Relaxed structures from a DFT study of a free-standing (110) film of 2 cation layers cut from α-PbO2-type (Pbcn) TiO2; indexed on a 4.5 × 5.5 × 4.9 Å cell, bare

They can include metastable forms, forms that only their symmetry keeps from distorting, and reference structures, such as a clean host or a free molecule. Many lattices were held, and may come from another functional. Learned potentials proposed many of the starting structures, and made any amorphous part.

A film (16 O and 8 Ti atoms), relaxed in r2SCAN+rVV10:
24
Lattice="4.885 0 0 0 7.1264 0 0 0 19.8" pbc="T T F"
O 0.261 0.012 7
O 2.179 3.575 7.001
O 4.49 2.611 7.644
O 2.836 6.174 7.644
Ti 3.78 0.839 7.882
Ti 3.545 4.402 7.882
O 2.019 1.323 8.493
Ti 1.249 3.032 8.461
O 0.422 4.886 8.494
Ti 1.191 6.595 8.461
O 4.502 0.356 9.433
O 2.824 3.919 9.433
O 0.381 2.877 10.367
O 2.059 6.44 10.367
Ti 3.633 0.202 11.339
O 2.864 1.911 11.307
Ti 3.692 3.765 11.339
O 4.461 5.474 11.307
Ti 1.103 2.394 11.918
Ti 1.338 5.958 11.918
O 0.393 0.623 12.156
O 2.047 4.186 12.156
O 4.622 3.221 12.8
O 2.704 6.784 12.8
